Relaxed surfaces of CsGaF3 (Fm-3m)

Miller indices refer to the conventional cell with roughly a = 8.8 Å. A slab's termination, or an adsorbate's site, needn't be the most stable one. Unless it was free, the lattice is the bulk crystal's, which may come from another functional.

A (111) slab (12 Cs, 36 F and 12 Ga atoms), relaxed in r2SCAN+rVV10:
60
Lattice="6.2758 0 0 0 10.8701 0 0 0 31.7526" pbc="T T F"
Ga 0 10.809 8.507
Cs 0 3.787 9.431
Cs 3.138 8.865 9.441
F 3.138 3.092 9.467
F 1.663 0.777 9.653
F 4.613 0.777 9.653
F 1.332 6.583 9.713
F 4.944 6.583 9.713
F 0 9.063 9.736
Ga 3.138 1.694 10.647
Ga 0 7.314 10.772
F 1.792 2.527 11.719
F 4.484 2.527 11.719
F 3.138 0.186 11.776
Cs 3.138 5.375 11.856
F 0 5.733 11.904
F 1.337 8.095 11.88
F 4.939 8.095 11.88
Cs 0 0.052 12.174
Ga 0 3.71 13.309
Ga 3.138 9.023 13.309
Cs 3.138 1.81 14.543
Cs 0 7.272 14.611
F 0 1.573 14.798
F 1.784 4.666 14.759
F 4.492 4.666 14.759
F 3.138 6.989 14.794
F 1.352 10.099 14.786
F 4.924 10.099 14.786
Ga 0 0 15.876
Ga 3.138 5.435 15.876
F 1.352 0.771 16.967
F 4.924 0.771 16.967
F 3.138 3.881 16.958
F 1.784 6.204 16.994
F 4.492 6.204 16.994
F 0 9.297 16.955
Cs 0 3.598 17.142
Cs 3.138 9.06 17.21
Ga 3.138 1.847 18.444
Ga 0 7.16 18.444
Cs 0 10.818 19.579
F 0 5.137 19.849
F 1.337 2.775 19.872
F 4.939 2.775 19.872
Cs 3.138 5.496 19.896
F 1.792 8.343 20.033
F 4.484 8.343 20.033
F 3.138 10.684 19.977
Ga 0 3.556 20.98
Ga 3.138 9.176 21.106
F 0 1.807 22.016
F 1.332 4.287 22.04
F 4.944 4.287 22.04
F 1.663 10.093 22.099
F 4.613 10.093 22.099
Cs 3.138 2.005 22.311
Cs 0 7.083 22.321
F 3.138 7.778 22.286
Ga 0 0.061 23.245

A (111) slab (6 Cs, 18 F and 6 Ga atoms), relaxed in r2SCAN+rVV10 with the first 10 atoms held:
30
Lattice="6.2758 0 0 -3.1379 5.435 0 0 0 30.4715" pbc="T T F"
Cs 3.138 1.812 13.314
F 0 1.555 13.495
F -1.791 4.657 13.495
F 1.791 4.657 13.495
Ga 0 0 14.595
F 1.347 0.778 15.695
F 4.929 0.778 15.695
F 3.138 3.88 15.695
Cs 0 3.623 15.876
Ga 3.138 1.812 17.157
Cs 0 3.623 7.974
F 1.77 1.022 8.477
F 4.506 1.022 8.477
F 3.138 3.391 8.477
Ga 3.138 1.812 9.433
Cs 0 0 10.561
F 3.138 0.245 10.661
F 1.782 2.595 10.661
F 4.494 2.595 10.661
Ga 0 3.623 11.678
Cs 0 0 18.276
F -1.352 2.843 18.942
F 1.352 2.843 18.942
F 0 5.185 18.942
Ga 0 3.623 19.969
Cs 3.138 1.812 21.043
F 0 1.992 21.085
F -1.412 4.439 21.085
F 1.412 4.439 21.085
Ga 0 0 22.138
